Relaxed structures: P63/mmc Zr2InN(0001) on R-3m Ba2NF(10-14)

10 cells of Zr2InN(0001) on 3 of Ba2NF(10-14), with [5-4-10] along [3-2-1-1]; the film is strained by +3.1% and −0.8% in the plane and −0.9% along its normal. The learned potential PET-MAD placed the film on the substrate, for up to three pairs of terminations. DFT then relaxed up to 6 Å on each side of the interface, with the rest of the substrate held and the rest of the film rigid, and the same atoms of each slab alone.

The interface (48 Ba, 24 F, 20 In, 44 N and 40 Zr atoms), relaxed in r2SCAN+rVV10:
176
Lattice="3.9768 8.0153 0 -7.9535 8.0153 0 0 0 50.4" pbc="T T F"
Ba 0.005 0.511 7.396
Ba -3.972 8.527 7.396
Ba 0.005 8.527 7.396
Ba -3.983 4.147 7.622
Ba -0.006 4.147 7.622
F -5.952 6.34 7.583
F -1.975 6.34 7.583
F 2.002 6.34 7.583
Ba -3.983 12.162 7.622
N -1.984 2.205 7.744
N -5.961 10.22 7.744
N -1.984 10.22 7.744
F 0.005 0.23 10.19
F -3.972 8.245 10.19
F 0.005 8.245 10.19
Ba -1.993 2.364 10.286
N -3.977 4.272 10.306
N 0 4.272 10.306
Ba -5.97 10.379 10.286
Ba -1.993 10.38 10.286
N -3.977 12.288 10.306
Ba -5.967 6.12 10.41
Ba -1.99 6.12 10.41
Ba 1.987 6.12 10.41
Ba -3.977 4.276 13.109
Ba 0 4.276 13.109
Ba -3.977 12.292 13.109
F -1.988 2.158 13.189
N -5.965 6.165 13.189
N -1.988 6.165 13.189
N 1.988 6.165 13.189
F -5.965 10.173 13.189
F -1.988 10.173 13.189
Ba 0 0.039 13.27
Ba -3.977 8.054 13.27
Ba 0 8.054 13.27
Ba -5.965 6.249 15.932
Ba -1.988 6.249 15.932
Ba 1.988 6.249 15.932
N 0 0.123 16.012
F -3.977 4.131 16.012
F 0 4.131 16.012
N -3.977 8.138 16.012
N 0 8.138 16.012
F -3.977 12.146 16.012
Ba -1.988 2.012 16.092
Ba -5.965 10.027 16.092
Ba -1.988 10.027 16.092
Ba 0 0.207 18.754
N -1.988 2.096 18.835
F -5.965 6.104 18.835
F -1.988 6.104 18.835
F 1.988 6.104 18.835
Ba -3.977 8.222 18.754
Ba 0 8.222 18.754
N -5.965 10.111 18.835
N -1.988 10.111 18.835
Ba 0 3.985 18.915
Ba -3.977 12 18.915
Ba 0 12 18.915
Ba -1.988 2.18 21.577
Ba -5.965 10.195 21.577
Ba -1.988 10.195 21.577
F 0 0.061 21.658
N -3.977 4.069 21.658
N 0 4.069 21.658
Ba -1.988 5.958 21.738
Ba 1.988 5.958 21.738
F -3.977 8.077 21.658
F 0 8.077 21.658
N -3.977 12.084 21.658
Ba -1.988 13.973 21.738
Ba -4.002 4.164 24.389
Ba 0.003 4.174 24.445
N 2.017 6.131 24.448
Ba -3.961 12.192 24.381
F -1.972 2.086 24.512
N -5.918 6.157 24.459
N -1.985 6.178 24.534
Ba 0.011 7.903 24.492
F -5.919 10.085 24.489
Ba -3.973 15.933 24.463
F -1.998 10.044 24.57
Ba -3.993 7.91 24.703
F 0.085 3.719 27.021
F -3.922 11.796 26.956
F 0.024 11.808 26.991
Ba -2.197 5.866 27.564
Ba 2.137 5.96 27.57
Ba -5.784 10.007 27.633
Ba -1.938 13.92 27.635
Ba -1.958 2.041 27.719
Ba -1.981 9.865 27.677
N -3.954 7.968 28.201
N 2.91 8.303 29.637
N -0.245 9.203 29.671
Zr -4.034 8.012 30.238
Zr -0.718 7.444 30.821
Zr -7.281 8.823 30.788
Zr 0.06 4.143 30.892
Zr 2.492 6.58 30.894
Zr 1.594 9.611 30.892
Zr -4.7 11.303 30.915
Zr -3.088 4.927 30.974
Zr -1.442 10.486 30.951
Zr -2.301 13.658 31.013
N -5.224 9.456 32.045
N -0.448 2.22 32.098
N 1.899 4.601 32.118
N -1.251 5.436 32.116
N -4.428 6.25 32.111
N 1.114 7.836 32.134
N -2 8.66 32.109
N -2.878 11.806 32.146
N -3.657 15.063 32.122
N 0.33 11.036 32.155
Zr -1.785 3.549 33.343
Zr 0.576 5.952 33.318
Zr -2.6 6.8 33.279
Zr -5.726 7.608 33.261
Zr -3.393 9.924 33.286
Zr -6.587 10.754 33.306
Zr -4.202 13.163 33.345
Zr 2.989 8.383 33.384
Zr -0.174 9.18 33.417
Zr -1.011 12.364 33.376
In 0.045 4.123 35.789
In -3.136 4.925 35.789
In 2.431 6.528 35.789
In -0.75 7.329 35.789
In -3.932 8.131 35.789
In -7.113 8.932 35.789
In 1.636 9.734 35.789
In -1.546 10.536 35.789
In -4.727 11.337 35.789
In -2.341 13.742 35.789
Zr -1.792 3.563 38.239
Zr 0.594 5.968 38.239
Zr -2.587 6.769 38.239
Zr -5.768 7.57 38.239
Zr 2.981 8.372 38.239
Zr -0.201 9.174 38.239
Zr -3.382 9.975 38.239
Zr -6.564 10.777 38.239
Zr -0.996 12.38 38.239
Zr -4.178 13.181 38.239
N -0.467 2.228 39.489
N 1.919 4.633 39.489
N -1.262 5.434 39.489
N -4.444 6.236 39.489
N 1.124 7.839 39.489
N -2.058 8.641 39.489
N -5.239 9.442 39.489
N 0.328 11.045 39.489
N -2.853 11.847 39.489
N -3.648 15.053 39.489
Zr 0.065 4.098 40.696
Zr -3.117 4.9 40.696
Zr 2.451 6.503 40.696
Zr -0.731 7.304 40.696
Zr -3.912 8.106 40.696
Zr -7.093 8.908 40.696
Zr 1.655 9.709 40.696
Zr -1.526 10.511 40.696
Zr -4.707 11.312 40.696
Zr -2.321 13.717 40.696
In -1.78 3.549 43.173
In 0.606 5.953 43.173
In -2.575 6.755 43.173
In -5.757 7.556 43.173
In 2.992 8.358 43.173
In -0.189 9.159 43.173
In -3.371 9.961 43.173
In -6.552 10.763 43.173
In -0.985 12.366 43.173
In -4.166 13.167 43.173

The strained slab of P63/mmc Zr2InN(0001) alone (20 In, 20 N and 40 Zr atoms), relaxed in r2SCAN+rVV10:
80
Lattice="3.9768 8.0153 0 -7.9535 8.0153 0 0 0 25.6" pbc="T T F"
Zr 0.179 3.807 6.677
Zr -3.002 4.608 6.677
Zr 2.565 6.211 6.677
Zr -0.616 7.013 6.677
Zr -3.797 7.814 6.677
Zr -6.979 8.616 6.677
Zr 1.77 9.417 6.677
Zr -1.411 10.219 6.677
Zr -4.593 11.021 6.677
Zr -2.207 13.425 6.677
N -0.343 1.929 7.908
N 2.043 4.334 7.908
N -1.138 5.136 7.908
N -4.32 5.937 7.908
N 1.248 7.54 7.908
N -1.934 8.342 7.908
N -5.115 9.143 7.908
N 0.452 10.746 7.908
N -2.729 11.548 7.908
N -3.525 14.754 7.908
Zr -1.669 3.267 9.105
Zr 0.717 5.672 9.105
Zr -2.465 6.473 9.105
Zr -5.646 7.275 9.105
Zr 3.103 8.076 9.105
Zr -0.079 8.878 9.105
Zr -3.26 9.68 9.105
Zr -6.441 10.481 9.105
Zr -0.874 12.084 9.105
Zr -4.055 12.885 9.105
In 0.164 3.832 11.565
In -3.018 4.633 11.565
In 2.55 6.236 11.565
In -0.632 7.038 11.565
In -3.813 7.839 11.565
In -6.995 8.641 11.565
In 1.754 9.442 11.565
In -1.427 10.244 11.565
In -4.609 11.046 11.565
In -2.222 13.45 11.565
Zr -1.673 3.271 14.016
Zr 0.713 5.676 14.016
Zr -2.469 6.477 14.016
Zr -5.65 7.279 14.016
Zr 3.099 8.08 14.016
Zr -0.082 8.882 14.016
Zr -3.264 9.684 14.016
Zr -6.445 10.485 14.016
Zr -0.878 12.088 14.016
Zr -4.059 12.89 14.016
N -0.348 1.937 15.266
N 2.038 4.341 15.266
N -1.144 5.143 15.266
N -4.325 5.944 15.266
N 1.242 7.547 15.266
N -1.939 8.349 15.266
N -5.121 9.151 15.266
N 0.447 10.754 15.266
N -2.735 11.555 15.266
N -3.53 14.761 15.266
Zr 0.183 3.807 16.472
Zr -2.998 4.608 16.472
Zr 2.569 6.211 16.472
Zr -0.612 7.013 16.472
Zr -3.794 7.814 16.472
Zr -6.975 8.616 16.472
Zr 1.774 9.417 16.472
Zr -1.407 10.219 16.472
Zr -4.589 11.021 16.472
Zr -2.203 13.425 16.472
In -1.662 3.257 18.95
In 0.724 5.662 18.95
In -2.457 6.463 18.95
In -5.638 7.265 18.95
In 3.111 8.066 18.95
In -0.071 8.868 18.95
In -3.252 9.669 18.95
In -6.434 10.471 18.95
In -0.866 12.074 18.95
In -4.048 12.876 18.95

The interface (48 Ba, 24 F, 20 In, 44 N and 40 Zr atoms), relaxed in r2SCAN+rVV10:
176
Lattice="3.9768 8.0153 0 -7.9535 8.0153 0 0 0 50.4" pbc="T T F"
Ba 0.005 0.511 7.534
Ba -3.972 8.527 7.534
Ba 0.005 8.527 7.534
F -5.952 6.34 7.721
F -1.975 6.34 7.721
F 2.002 6.34 7.721
Ba -3.983 4.147 7.76
Ba -0.006 4.147 7.76
Ba -3.983 12.162 7.76
N -1.984 2.205 7.882
N -5.961 10.22 7.882
N -1.984 10.22 7.882
F 0.005 0.23 10.329
F -3.972 8.245 10.329
F 0.005 8.245 10.329
Ba -1.993 2.364 10.424
N -3.977 4.272 10.444
N 0 4.272 10.444
Ba -5.97 10.379 10.424
Ba -1.993 10.38 10.424
N -3.977 12.288 10.444
Ba -5.967 6.12 10.548
Ba -1.99 6.12 10.548
Ba 1.987 6.12 10.548
Ba -3.977 4.276 13.247
Ba 0 4.276 13.247
Ba -3.977 12.292 13.247
F -1.988 2.158 13.327
N -5.965 6.165 13.327
N -1.988 6.165 13.327
N 1.988 6.165 13.327
F -5.965 10.173 13.327
F -1.988 10.173 13.327
Ba 0 0.039 13.408
Ba -3.977 8.054 13.408
Ba 0 8.054 13.408
Ba -5.965 6.249 16.07
Ba -1.988 6.249 16.07
Ba 1.988 6.249 16.07
N 0 0.123 16.15
Ba -1.988 2.012 16.23
F -3.977 4.131 16.15
F 0 4.131 16.15
N -3.977 8.138 16.15
N 0 8.138 16.15
Ba -5.965 10.027 16.23
Ba -1.988 10.027 16.23
F -3.977 12.146 16.15
Ba 0 0.207 18.893
Ba -3.977 8.222 18.893
Ba 0 8.222 18.893
N -1.988 2.096 18.973
F -5.965 6.104 18.973
F -1.988 6.104 18.973
F 1.988 6.104 18.973
N -5.965 10.111 18.973
N -1.988 10.111 18.973
Ba 0 3.985 19.053
Ba -3.977 12 19.053
Ba 0 12 19.053
Ba -1.988 2.18 21.715
Ba -5.965 10.195 21.715
Ba -1.988 10.195 21.715
F 0 0.061 21.796
N -3.977 4.069 21.796
N 0 4.069 21.796
F -3.977 8.077 21.796
F 0 8.077 21.796
N -3.977 12.084 21.796
Ba -1.988 5.958 21.876
Ba 1.988 5.958 21.876
Ba -1.988 13.973 21.876
Ba -3.96 4.142 24.483
Ba 0.012 4.118 24.493
Ba -3.97 12.165 24.486
N -5.938 6.095 24.637
N -1.971 6.125 24.623
N 1.936 6.054 24.615
F -5.969 9.994 24.712
F 1.967 9.979 24.708
Ba 0.019 7.859 24.823
F -1.956 10.02 24.754
Ba -3.938 7.913 24.852
Ba -3.982 15.886 24.875
F -0.075 3.613 27.034
F -3.969 11.708 27.009
F 0.02 11.765 27.037
Ba -1.909 13.907 27.428
Ba 2.008 5.85 27.549
Ba -1.891 5.923 27.474
Ba 1.869 9.793 27.619
Ba -5.955 9.892 27.608
N -4.034 15.772 27.587
N -3.865 7.965 27.722
Ba -1.979 9.887 27.71
N 0.028 7.805 27.908
In -4.064 15.675 29.815
In -3.763 7.909 29.969
In -0.007 7.809 30.147
In 0.959 4.492 30.645
In -3.788 11.58 30.577
In -2.23 5.157 30.728
In -0.519 10.941 30.672
In -1.296 2.249 30.783
In -5.767 5.85 30.762
In -6.157 9.541 30.842
Zr -0.357 5.883 33.036
Zr -3.577 6.661 33.01
Zr 2.022 8.26 32.978
Zr -1.163 9.053 32.987
Zr -6.761 7.468 33.09
Zr -4.318 9.828 33.086
Zr -1.963 12.216 33.146
Zr -5.125 13.076 33.06
Zr 0.439 2.678 33.202
Zr -2.756 3.451 33.165
N -0.137 0.762 34.315
N -0.892 4.042 34.333
N -4.075 4.824 34.318
N 1.49 6.407 34.291
N -1.71 7.192 34.273
N -4.888 7.969 34.31
N 0.682 9.543 34.286
N -2.469 10.355 34.325
N -5.619 11.222 34.311
N -3.281 13.614 34.316
Zr -1.427 2.122 35.52
Zr 0.959 4.527 35.52
Zr -2.223 5.328 35.52
Zr -5.404 6.13 35.52
Zr 3.345 6.931 35.52
Zr 0.164 7.733 35.52
Zr -3.018 8.534 35.52
Zr -6.199 9.336 35.52
Zr -0.632 10.939 35.52
Zr -3.813 11.74 35.52
In 0.411 2.682 37.97
In -2.77 3.484 37.97
In -0.384 5.888 37.97
In -3.565 6.69 37.97
In -6.747 7.492 37.97
In 2.002 8.293 37.97
In -1.179 9.095 37.97
In -4.361 9.896 37.97
In -1.975 12.301 37.97
In -5.156 13.102 37.97
Zr -1.411 2.108 40.426
Zr 0.975 4.513 40.426
Zr -2.206 5.315 40.426
Zr -5.388 6.116 40.426
Zr 3.361 6.918 40.426
Zr 0.18 7.719 40.426
Zr -3.002 8.521 40.426
Zr -6.183 9.322 40.426
Zr -0.616 10.925 40.426
Zr -3.797 11.727 40.426
N -0.087 0.775 41.603
N -0.883 3.981 41.603
N -4.064 4.783 41.603
N 1.504 6.386 41.603
N -1.678 7.187 41.603
N -4.859 7.989 41.603
N 0.708 9.592 41.603
N -2.473 10.393 41.603
N -5.655 11.195 41.603
N -3.269 13.6 41.603
Zr 0.435 2.659 42.883
Zr -2.747 3.46 42.883
Zr -0.361 5.865 42.883
Zr -3.542 6.666 42.883
Zr -6.723 7.468 42.883
Zr 2.025 8.269 42.883
Zr -1.156 9.071 42.883
Zr -4.337 9.872 42.883
Zr -1.951 12.277 42.883
Zr -5.133 13.078 42.883

The strained slab of P63/mmc Zr2InN(0001) alone (20 In, 20 N and 40 Zr atoms), relaxed in r2SCAN+rVV10:
80
Lattice="3.9768 8.0153 0 -7.9535 8.0153 0 0 0 25.6" pbc="T T F"
In -1.396 2.075 6.667
In 0.99 4.48 6.667
In -2.191 5.282 6.667
In -5.372 6.083 6.667
In 3.377 6.884 6.667
In 0.195 7.686 6.667
In -2.986 8.488 6.667
In -6.168 9.289 6.667
In -0.6 10.892 6.667
In -3.782 11.694 6.667
Zr 0.453 2.633 9.139
Zr -2.728 3.435 9.139
Zr -0.342 5.84 9.139
Zr -3.524 6.641 9.139
Zr -6.705 7.443 9.139
Zr 2.044 8.244 9.139
Zr -1.138 9.046 9.139
Zr -4.319 9.847 9.139
Zr -1.933 12.252 9.139
Zr -5.115 13.053 9.139
N -0.078 0.765 10.383
N -0.873 3.971 10.383
N -4.054 4.773 10.383
N 1.513 6.376 10.383
N -1.668 7.178 10.383
N -4.85 7.979 10.383
N 0.718 9.582 10.383
N -2.464 10.384 10.383
N -5.645 11.185 10.383
N -3.259 13.59 10.383
Zr -1.406 2.11 11.585
Zr 0.98 4.515 11.585
Zr -2.201 5.316 11.585
Zr -5.383 6.118 11.585
Zr 3.366 6.919 11.585
Zr 0.185 7.721 11.585
Zr -2.996 8.522 11.585
Zr -6.178 9.324 11.585
Zr -0.61 10.927 11.585
Zr -3.792 11.728 11.585
In 0.433 2.67 14.036
In -2.749 3.472 14.036
In -0.363 5.876 14.036
In -3.544 6.678 14.036
In -6.725 7.479 14.036
In 2.023 8.281 14.036
In -1.158 9.082 14.036
In -4.339 9.884 14.036
In -1.953 12.289 14.036
In -5.135 13.09 14.036
Zr -1.39 2.096 16.491
Zr 0.996 4.501 16.491
Zr -2.185 5.303 16.491
Zr -5.366 6.104 16.491
Zr 3.383 6.906 16.491
Zr 0.201 7.707 16.491
Zr -2.98 8.509 16.491
Zr -6.162 9.31 16.491
Zr -0.594 10.913 16.491
Zr -3.776 11.715 16.491
N -0.066 0.763 17.668
N -0.861 3.969 17.668
N -4.043 4.771 17.668
N 1.525 6.374 17.668
N -1.656 7.175 17.668
N -4.838 7.977 17.668
N 0.73 9.58 17.668
N -2.452 10.381 17.668
N -5.633 11.183 17.668
N -3.247 13.588 17.668
Zr 0.456 2.646 18.949
Zr -2.725 3.448 18.949
Zr -0.339 5.853 18.949
Zr -3.521 6.654 18.949
Zr -6.702 7.456 18.949
Zr 2.047 8.257 18.949
Zr -1.135 9.059 18.949
Zr -4.316 9.86 18.949
Zr -1.93 12.265 18.949
Zr -5.111 13.066 18.949
